Relaxed structures from a DFT study of a free-standing (101) film of 10 cation layers cut from rutile (P42/mnm) SnO2; bare

They can include metastable forms, forms that only their symmetry keeps from distorting, and reference structures, such as a clean host or a free molecule. Many lattices were held, and may come from another functional. Learned potentials proposed many of the starting structures, and made any amorphous part.

A film (40 O and 20 Sn atoms), relaxed in r2SCAN+rVV10:
60
Lattice="4.7479 0 0 0 5.7259 0 0 0 39.6" pbc="T T F"
O 3.871 1.504 7.019
O 3.25 4.367 7.019
Sn 2.555 0.268 7.89
Sn 4.566 3.131 7.89
O 1.469 1.983 8.586
O 0.904 4.846 8.585
O 3.284 0.456 9.773
O 3.837 3.319 9.773
Sn 2.336 2.136 10.499
Sn 0.037 4.999 10.499
O 0.905 0.944 11.312
O 1.469 3.807 11.312
O 3.266 2.239 12.357
O 3.855 5.102 12.357
Sn 4.735 1.054 13.166
Sn 2.386 3.917 13.166
O 0.91 2.725 13.965
O 1.464 5.588 13.965
O 3.832 1.184 15.014
O 3.289 4.047 15.014
Sn 0.002 2.85 15.817
Sn 2.371 5.713 15.817
O 1.457 1.651 16.627
O 0.917 4.514 16.627
O 3.291 0.115 17.663
O 3.83 2.978 17.663
Sn 2.375 1.778 18.473
Sn 4.747 4.641 18.473
O 0.919 0.578 19.282
O 1.455 3.441 19.282
O 3.293 1.907 20.318
O 3.829 4.77 20.318
Sn 0.001 0.706 21.127
Sn 2.373 3.569 21.127
O 0.918 2.369 21.937
O 1.456 5.232 21.937
O 3.83 0.833 22.973
O 3.292 3.696 22.973
Sn 4.745 2.497 23.783
Sn 2.377 5.36 23.783
O 1.458 1.299 24.586
O 0.916 4.162 24.586
O 3.838 2.622 25.635
O 3.285 5.485 25.635
Sn 2.362 1.43 26.434
Sn 0.013 4.292 26.434
O 0.893 0.244 27.243
O 1.481 3.107 27.243
O 3.28 1.54 28.287
O 3.842 4.403 28.287
Sn 4.711 0.347 29.101
Sn 2.412 3.21 29.101
O 0.912 2.027 29.827
O 1.463 4.89 29.827
O 3.844 0.5 31.014
O 3.28 3.363 31.014
Sn 0.182 2.215 31.71
Sn 2.193 5.078 31.709
O 1.498 0.979 32.581
O 0.878 3.841 32.581
